Relaxed structures: R-3c AlF3(11-20) on F-43m ZnTe(110)

3 cells of AlF3(11-20) on 4 of ZnTe(110), with [1-102] along [1-10]; the film is strained by +3.6% and −2.5% in the plane and +0.7% along its normal. The learned potential PET-MAD placed the film on the substrate, for up to three pairs of terminations. DFT then relaxed up to 6 Å on each side of the interface, with the rest of the substrate held and the rest of the film rigid, and the same atoms of each slab alone.

The interface (48 Al, 144 F, 36 Te and 36 Zn atoms), relaxed in r2SCAN+rVV10:
264
Lattice="8.606 0 0 0 12.1707 0 0 0 51.84" pbc="T T F"
Te 2.148 4.4 6.609
Te 6.451 4.4 6.609
Te 2.148 10.485 6.609
Te 6.451 10.485 6.609
Zn 4.298 5.62 7.337
Zn 8.601 5.62 7.337
Zn 4.298 11.705 7.337
Zn 8.601 11.705 7.337
Zn 2.15 3.059 8.869
Zn 6.453 3.059 8.869
Zn 2.15 9.144 8.869
Zn 6.453 9.144 8.869
Te 4.3 1.528 8.974
Te 8.603 1.528 8.974
Te 4.3 7.613 8.974
Te 8.603 7.613 8.974
Te 2.152 4.547 11.078
Te 6.455 4.547 11.078
Zn 0.001 6.075 11.121
Zn 4.304 6.075 11.121
Te 2.152 10.633 11.078
Te 6.455 10.633 11.078
Zn 0.001 12.16 11.121
Zn 4.304 12.16 11.121
Te 0 1.521 13.244
Te 4.303 1.521 13.244
Zn 2.151 3.043 13.244
Zn 6.455 3.043 13.244
Te 0 7.607 13.244
Te 4.303 7.607 13.244
Zn 2.151 9.128 13.244
Zn 6.455 9.128 13.244
Zn 0 0 15.395
Zn 4.303 0 15.395
Te 2.151 4.564 15.395
Te 6.455 4.564 15.395
Zn 0 6.085 15.395
Zn 4.303 6.085 15.395
Te 2.151 10.649 15.395
Te 6.455 10.649 15.395
Te 0 1.521 17.547
Te 4.303 1.521 17.547
Zn 2.151 3.043 17.547
Zn 6.455 3.043 17.547
Te 0 7.607 17.547
Te 4.303 7.607 17.547
Zn 2.151 9.128 17.547
Zn 6.455 9.128 17.547
Zn 4.263 6.016 19.638
Zn 8.605 6.021 19.641
Zn 0.015 0.036 19.727
Zn 4.338 0.035 19.695
Te 2.126 4.491 19.747
Te 2.181 10.704 19.699
Te 6.477 10.662 19.697
Te 6.44 4.522 19.751
Te 4.218 7.634 21.704
Te 0.085 7.653 21.697
Zn 6.449 8.974 21.737
Te 0.022 1.465 21.947
Te 4.312 1.549 21.853
Zn 2.123 9.275 21.913
Zn 2.145 3.046 22.002
Zn 6.537 3.023 21.986
Zn 4.127 11.768 23.547
Zn 4.464 5.928 23.601
Zn 0.372 6.072 23.701
Te 6.246 10.358 23.93
Te 6.756 4.771 23.983
Zn 8.372 12.008 24.04
Te 2.347 4.496 24.243
Te 1.952 10.477 24.265
F 4.379 0.746 25.209
F 0.273 1.823 25.156
F 4.372 7.173 25.327
F 0.419 7.383 25.349
F 7.557 11.962 26.045
F 6.041 2.623 26.153
F 2.335 1.305 26.385
F 8.091 9.46 26.381
F 5.033 5.094 26.55
Al 0.887 8.414 26.637
Al 0.847 2.229 26.698
Al 6.566 4.129 26.711
Al 3.835 6.385 26.739
Al 6.737 10.593 26.722
Al 3.86 0.486 26.794
F 2.426 7.506 26.841
F 8.287 3.545 26.916
F 5.187 11.487 27.06
F 7.22 5.676 27.597
F 5.963 9.179 27.606
F 2.955 5.201 27.697
F 1.524 9.725 27.687
F 0.262 1.017 27.811
F 4.325 1.766 27.844
F 1.787 3.049 28.031
F 0.149 7.614 28.033
F 2.94 11.738 28.019
F 4.613 7.129 28.105
F 7.418 11.069 28.322
F 6.023 3.69 28.389
F 6.592 1.273 28.815
F 0.814 5.299 28.794
F 3.751 9.432 28.755
Al 8.025 6.353 29.084
Al 5.218 8.481 29.117
Al 2.324 10.443 29.136
Al 8.04 0.304 29.22
Al 5.231 2.371 29.247
Al 2.298 4.377 29.152
F 6.659 7.463 29.448
F 0.922 11.488 29.544
F 3.79 3.451 29.551
F 4.562 0.996 30.189
F 0.024 1.693 30.193
F 7.405 5.063 30.17
F 2.876 5.754 30.175
F 1.725 9.104 30.174
F 5.786 9.815 30.161
F 1.5 3.671 30.589
F 0.263 7.094 30.55
F 4.391 7.746 30.574
F 3.169 11.143 30.564
F 6.007 2.951 30.73
F 7.242 11.845 30.689
F 2.305 1.323 31.181
F 5.169 5.379 31.187
F 8.049 9.451 31.176
Al 3.744 0.318 31.616
Al 0.876 2.345 31.616
Al 6.612 4.375 31.616
Al 3.745 6.402 31.616
Al 0.875 8.432 31.616
Al 6.613 10.459 31.616
F 8.047 3.361 32.06
F 2.31 7.418 32.06
F 5.179 11.475 32.06
F 0.294 0.954 32.594
F 4.328 1.707 32.593
F 3.163 5.011 32.594
F 7.197 5.764 32.593
F 6.032 9.068 32.594
F 1.46 9.821 32.593
F 1.723 2.985 33.056
F 5.759 3.737 33.054
F 4.591 7.042 33.056
F 0.022 7.794 33.054
F 7.46 11.099 33.056
F 2.89 11.851 33.054
F 6.615 1.335 33.585
F 0.878 5.391 33.585
F 3.747 9.448 33.585
Al 8.046 0.318 34.032
Al 5.179 2.345 34.031
Al 2.309 4.375 34.032
Al 8.048 6.402 34.031
Al 5.178 8.432 34.032
Al 2.31 10.459 34.031
F 3.744 3.361 34.475
F 6.613 7.418 34.475
F 0.876 11.475 34.475
F 4.597 0.954 35.009
F 0.025 1.707 35.008
F 7.466 5.011 35.009
F 2.894 5.764 35.008
F 1.729 9.068 35.009
F 5.763 9.821 35.008
F 6.026 2.985 35.471
F 1.456 3.737 35.469
F 0.288 7.042 35.471
F 4.325 7.794 35.469
F 3.157 11.099 35.471
F 7.193 11.851 35.469
F 2.312 1.335 36
F 5.181 5.391 36
F 8.05 9.448 36
Al 3.744 0.318 36.447
Al 0.876 2.345 36.446
Al 6.612 4.375 36.447
Al 3.745 6.402 36.446
Al 0.875 8.432 36.447
Al 6.613 10.459 36.446
F 8.047 3.361 36.89
F 2.31 7.418 36.89
F 5.179 11.475 36.89
F 0.294 0.954 37.424
F 4.328 1.707 37.422
F 3.163 5.011 37.424
F 7.197 5.764 37.422
F 6.032 9.068 37.424
F 1.46 9.821 37.422
F 1.723 2.985 37.886
F 5.759 3.737 37.884
F 4.591 7.042 37.886
F 0.022 7.794 37.884
F 7.46 11.099 37.886
F 2.89 11.851 37.884
F 6.615 1.335 38.415
F 0.878 5.391 38.415
F 3.747 9.448 38.415
Al 8.046 0.318 38.862
Al 5.179 2.345 38.861
Al 2.309 4.375 38.862
Al 8.048 6.402 38.861
Al 5.178 8.432 38.862
Al 2.31 10.459 38.861
F 3.744 3.361 39.305
F 6.613 7.418 39.305
F 0.876 11.475 39.305
F 4.568 0.965 39.849
F 7.437 5.022 39.849
F 1.699 9.079 39.849
F 0.048 1.695 39.856
F 2.916 5.752 39.856
F 5.785 9.808 39.856
F 5.995 2.989 40.326
F 1.494 3.733 40.327
F 0.257 7.045 40.326
F 4.362 7.79 40.327
F 3.126 11.102 40.326
F 7.231 11.847 40.327
F 2.308 1.33 40.901
F 5.177 5.387 40.901
F 8.046 9.444 40.901
Al 3.738 0.298 41.303
Al 0.882 2.367 41.306
Al 6.606 4.355 41.303
Al 3.75 6.424 41.306
Al 0.869 8.412 41.303
Al 6.619 10.481 41.306
F 8.049 3.365 41.694
F 2.312 7.422 41.694
F 5.18 11.479 41.694
F 0.311 1.015 42.31
F 4.314 1.669 42.277
F 3.179 5.072 42.31
F 7.182 5.726 42.277
F 6.048 9.128 42.31
F 1.445 9.783 42.277
F 1.642 3.015 42.822
F 5.849 3.72 42.825
F 4.511 7.072 42.822
F 0.112 7.777 42.825
F 7.379 11.129 42.822
F 2.98 11.834 42.825
F 6.623 1.352 43.133
F 0.886 5.409 43.133
F 3.755 9.466 43.133
Al 8.053 0.354 43.697
Al 5.166 2.31 43.679
Al 2.316 4.411 43.697
Al 8.035 6.367 43.679
Al 5.184 8.468 43.697
Al 2.297 10.424 43.679
F 3.751 3.37 44.041
F 6.62 7.427 44.041
F 0.882 11.484 44.041
F 5.095 1.551 45.134
F 7.963 5.607 45.134
F 2.226 9.664 45.134
F 8.026 0.997 45.203
F 2.289 5.054 45.203
F 5.157 9.111 45.203

The strained slab of R-3c AlF3(11-20) alone (48 Al and 144 F atoms), relaxed in r2SCAN+rVV10:
192
Lattice="8.606 0 0 0 12.1707 0 0 0 33.6" pbc="T T F"
F 3.643 11.627 6.949
F 1.041 3.243 6.978
F 6.462 3.477 6.973
F 3.858 7.268 6.956
F 0.718 7.507 6.994
F 6.786 11.385 6.995
F 2.308 1.316 7.997
F 5.186 5.39 8.004
F 8.051 9.442 7.994
Al 3.733 0.27 8.371
Al 0.904 2.389 8.372
Al 6.596 4.323 8.371
Al 3.766 6.445 8.373
Al 0.852 8.376 8.38
Al 6.646 10.512 8.379
F 8.057 3.361 8.91
F 2.313 7.417 8.923
F 5.187 11.47 8.925
F 0.199 0.978 9.218
F 4.432 1.678 9.218
F 3.073 5.034 9.219
F 7.297 5.735 9.218
F 5.949 9.093 9.218
F 1.551 9.796 9.217
F 1.736 3.019 9.786
F 5.755 3.698 9.782
F 4.618 7.076 9.775
F 0.006 7.757 9.789
F 7.49 11.128 9.789
F 2.88 11.804 9.77
F 6.62 1.329 10.36
F 0.878 5.383 10.362
F 3.748 9.441 10.362
Al 8.062 0.338 10.746
Al 5.178 2.323 10.744
Al 2.322 4.393 10.744
Al 8.042 6.376 10.746
Al 5.191 8.45 10.741
Al 2.306 10.435 10.743
F 3.753 3.361 11.143
F 6.612 7.407 11.144
F 0.888 11.481 11.148
F 4.56 0.961 11.719
F 0.067 1.707 11.717
F 7.43 5.009 11.717
F 2.938 5.759 11.716
F 1.696 9.069 11.719
F 5.803 9.814 11.719
F 6.003 2.987 12.206
F 1.491 3.726 12.201
F 0.264 7.044 12.206
F 4.36 7.782 12.199
F 3.134 11.101 12.204
F 7.236 11.842 12.209
F 2.316 1.331 12.744
F 5.185 5.388 12.744
F 8.051 9.442 12.746
Al 3.748 0.315 13.18
Al 0.881 2.342 13.18
Al 6.617 4.372 13.18
Al 3.749 6.399 13.18
Al 0.88 8.429 13.18
Al 6.618 10.456 13.18
F 8.052 3.358 13.623
F 2.315 7.415 13.623
F 5.184 11.472 13.623
F 0.299 0.951 14.157
F 4.333 1.704 14.156
F 3.168 5.008 14.157
F 7.202 5.761 14.156
F 6.036 9.065 14.157
F 1.464 9.818 14.156
F 1.728 2.982 14.62
F 5.764 3.734 14.617
F 4.596 7.039 14.62
F 0.026 7.791 14.617
F 7.465 11.096 14.62
F 2.895 11.848 14.617
F 6.62 1.332 15.148
F 0.883 5.388 15.148
F 3.751 9.445 15.148
Al 8.051 0.315 15.595
Al 5.184 2.342 15.595
Al 2.314 4.372 15.595
Al 8.052 6.399 15.595
Al 5.183 8.429 15.595
Al 2.315 10.456 15.595
F 3.749 3.358 16.038
F 6.618 7.415 16.038
F 0.881 11.472 16.038
F 4.602 0.951 16.572
F 0.03 1.704 16.571
F 7.471 5.008 16.572
F 2.899 5.761 16.571
F 1.733 9.065 16.572
F 5.767 9.818 16.571
F 6.03 2.982 17.035
F 1.461 3.734 17.032
F 0.293 7.039 17.035
F 4.329 7.791 17.032
F 3.162 11.096 17.035
F 7.198 11.848 17.032
F 2.317 1.332 17.563
F 5.186 5.388 17.563
F 8.054 9.445 17.563
Al 3.748 0.315 18.01
Al 0.881 2.342 18.01
Al 6.617 4.372 18.01
Al 3.749 6.399 18.01
Al 0.88 8.429 18.01
Al 6.618 10.456 18.01
F 8.052 3.358 18.453
F 2.315 7.415 18.453
F 5.184 11.472 18.453
F 0.299 0.951 18.987
F 4.333 1.704 18.986
F 3.168 5.008 18.987
F 7.202 5.761 18.986
F 6.036 9.065 18.987
F 1.464 9.818 18.986
F 1.728 2.982 19.45
F 5.764 3.734 19.447
F 4.596 7.039 19.45
F 0.026 7.791 19.447
F 7.465 11.096 19.45
F 2.895 11.848 19.447
F 6.62 1.332 19.978
F 0.883 5.388 19.978
F 3.751 9.445 19.978
Al 8.051 0.315 20.425
Al 5.184 2.342 20.425
Al 2.314 4.372 20.425
Al 8.052 6.399 20.425
Al 5.183 8.429 20.425
Al 2.315 10.456 20.425
F 3.749 3.358 20.868
F 6.618 7.415 20.868
F 0.881 11.472 20.868
F 4.573 0.962 21.412
F 0.052 1.692 21.42
F 7.441 5.019 21.412
F 2.921 5.749 21.42
F 1.704 9.076 21.412
F 5.79 9.805 21.42
F 5.999 2.986 21.889
F 1.498 3.73 21.891
F 0.262 7.043 21.889
F 4.367 7.787 21.891
F 3.131 11.099 21.889
F 7.236 11.844 21.891
F 2.313 1.327 22.464
F 5.181 5.384 22.464
F 8.05 9.441 22.464
Al 3.742 0.295 22.867
Al 0.886 2.364 22.869
Al 6.611 4.352 22.867
Al 3.755 6.421 22.869
Al 0.874 8.409 22.867
Al 6.624 10.478 22.869
F 8.054 3.362 23.258
F 2.317 7.419 23.258
F 5.185 11.475 23.258
F 4.318 1.666 23.841
F 7.187 5.723 23.841
F 1.45 9.78 23.841
F 0.315 1.012 23.873
F 3.184 5.069 23.873
F 6.053 9.125 23.873
F 1.647 3.012 24.385
F 5.854 3.717 24.389
F 4.515 7.069 24.385
F 0.116 7.774 24.389
F 7.384 11.126 24.385
F 2.985 11.831 24.389
F 6.628 1.349 24.696
F 0.891 5.406 24.696
F 3.76 9.463 24.696
Al 5.171 2.307 25.243
Al 8.039 6.364 25.243
Al 2.302 10.421 25.243
Al 8.058 0.351 25.26
Al 2.321 4.408 25.26
Al 5.189 8.465 25.26
F 3.756 3.367 25.605
F 6.624 7.424 25.605
F 0.887 11.481 25.605
F 5.099 1.548 26.698
F 7.968 5.604 26.698
F 2.231 9.661 26.698
F 8.031 0.994 26.767
F 2.293 5.051 26.767
F 5.162 9.107 26.767
